Relaxed point defects in TlSe4CdAgMg (P3m1)

Each is one defect in a periodic cell, named by the atoms that it adds and removes. Nearby atoms may have rearranged, and its site needn't be the most stable one. Unless it was free, the lattice is the bulk crystal's, which may come from another functional.

One Tl vacancy (Ag7Cd7Mg7Se28Tl6), relaxed in r2SCAN:
55
Lattice="0 0 13.7598 -8.5572 -7.4108 13.7598 2.1393 -11.1162 -13.7598" pbc="T T T"
Ag -0.274 -11.706 -8.358
Se -0.039 -7.366 -5.109
Mg 0.108 -12.423 -3.764
Mg 0.1 -4.828 -3.848
Se -2.106 -13.516 -2.488
Se -0.088 -9.922 -2.434
Tl -4.27 -14.819 -0.565
Tl -2.146 -11.11 -0.565
Tl -0.02 -7.469 -0.615
Se -2.128 -8.67 2.419
Se 0.015 -4.919 2.419
Se -4.279 -12.351 2.486
Se -6.503 -15.99 2.699
Se -0.015 -12.459 2.699
Cd 0 0 3.081
Cd -4.246 -14.815 3.332
Cd -2.161 -11.092 3.332
Cd -0.136 -7.319 3.397
Cd -2.151 -3.869 3.397
Ag -4.279 -12.351 5.348
Ag -5.722 -16.142 5.402
Ag -2.297 -7.905 5.736
Ag -0.563 -5.448 5.736
Ag -3.558 -5.174 5.736
Se -3.696 -14.766 6.283
Se -6.661 -11.649 6.283
Se -2.479 -10.639 6.283
Se 0.26 -7.85 6.295
Se -4.789 -7.416 6.295
Se -1.889 -3.261 6.295
Se 0 0 6.284
Se -4.394 -14.796 8.586
Se -2.104 -11.229 8.586
Se -6.338 -11.029 8.586
Se -4.22 -7.399 8.651
Se -2.158 -3.762 8.651
Se 0 0 8.692
Mg -4.279 -12.351 9.861
Mg -2.092 -8.789 9.912
Mg -4.426 -4.91 9.912
Mg -6.534 -16.114 9.995
Mg -6.41 -8.517 9.995
Se -2.139 -6.176 11.213
Se -6.373 -13.65 11.271
Se -4.356 -9.888 11.271
Se -6.409 -6.079 11.325
Se 0.079 -2.526 11.325
Tl -4.319 -7.364 13.145
Tl -2.079 -3.693 13.145
Tl -6.42 -11.125 13.195
Se -4.305 -4.938 16.179
Se -6.318 -8.605 16.459
Cd -6.428 -11.147 17.092
Cd -4.131 -7.339 17.156
Ag -6.839 -9.206 19.162
